Relaxed surfaces of InH2Rh2 (I4/mmm)

Miller indices refer to the conventional cell with roughly a = 3.1 Å, c = 10.5 Å. A slab's termination, or an adsorbate's site, needn't be the most stable one. Unless it was free, the lattice is the bulk crystal's, which may come from another functional.

A (001) slab (4 H, 2 In and 4 Rh atoms), relaxed in r2SCAN+rVV10:
10
Lattice="3.1152 0 0 0 3.1152 0 0 0 25.1637" pbc="T T F"
H 0 1.558 7.458
Rh 1.558 1.558 8.231
In 0 0 9.826
Rh 1.558 1.558 11.542
H 1.558 0 12.588
H 0 1.558 12.576
Rh 0 0 13.622
In 1.558 1.558 15.338
Rh 0 0 16.932
H 1.558 0 17.706

A (001) slab with H added as an adsorbate (17 H, 8 In and 16 Rh atoms), relaxed in r2SCAN+rVV10 with the first 28 atoms held:
41
Lattice="6.2304 0 0 0 6.2304 0 0 0 25.1637" pbc="T T F"
H 0 1.558 6.208
H 3.115 1.558 6.208
H 0 4.673 6.208
H 3.115 4.673 6.208
Rh 1.558 1.558 6.981
Rh 4.673 1.558 6.981
Rh 1.558 4.673 6.981
Rh 4.673 4.673 6.981
In 0 0 8.576
In 3.115 0 8.576
In 0 3.115 8.576
In 3.115 3.115 8.576
Rh 1.558 1.558 10.292
Rh 4.673 1.558 10.292
Rh 1.558 4.673 10.292
Rh 4.673 4.673 10.292
H 1.558 0 11.338
H 4.673 0 11.338
H 0 1.558 11.326
H 3.115 1.558 11.326
H 1.558 3.115 11.338
H 4.673 3.115 11.338
H 0 4.673 11.326
H 3.115 4.673 11.326
Rh 0 0 12.372
Rh 3.115 0 12.372
Rh 0 3.115 12.372
Rh 3.115 3.115 12.372
In 1.555 1.558 14.079
In 4.675 1.558 14.079
In 1.557 4.673 14.087
In 4.673 4.673 14.087
Rh 0 0.018 15.734
Rh 0 3.097 15.734
Rh 3.115 3.124 15.674
Rh 3.115 6.221 15.674
H 1.566 3.18 16.472
H 4.664 3.18 16.472
H 1.566 6.165 16.472
H 4.664 6.165 16.472
H 0 1.558 16.553

A (001) slab with H added as an adsorbate (17 H, 8 In and 16 Rh atoms), relaxed in r2SCAN+rVV10 with the first 28 atoms held:
41
Lattice="6.2304 0 0 0 6.2304 0 0 0 25.1637" pbc="T T F"
H 0 1.558 6.208
H 3.115 1.558 6.208
H 0 4.673 6.208
H 3.115 4.673 6.208
Rh 1.558 1.558 6.981
Rh 4.673 1.558 6.981
Rh 1.558 4.673 6.981
Rh 4.673 4.673 6.981
In 0 0 8.576
In 3.115 0 8.576
In 0 3.115 8.576
In 3.115 3.115 8.576
Rh 1.558 1.558 10.292
Rh 4.673 1.558 10.292
Rh 1.558 4.673 10.292
Rh 4.673 4.673 10.292
H 1.558 0 11.338
H 4.673 0 11.338
H 0 1.558 11.326
H 3.115 1.558 11.326
H 1.558 3.115 11.338
H 4.673 3.115 11.338
H 0 4.673 11.326
H 3.115 4.673 11.326
Rh 0 0 12.372
Rh 3.115 0 12.372
Rh 0 3.115 12.372
Rh 3.115 3.115 12.372
In 1.562 1.571 14.067
In 4.669 1.571 14.067
In 1.562 4.659 14.067
In 4.669 4.659 14.067
Rh 3.115 0 15.634
Rh 0 0 15.68
Rh 0 3.115 15.688
Rh 3.115 3.115 15.658
H 1.533 0 16.406
H 4.697 0 16.406
H 1.565 3.115 16.45
H 4.665 3.115 16.45
H 0 0 17.233
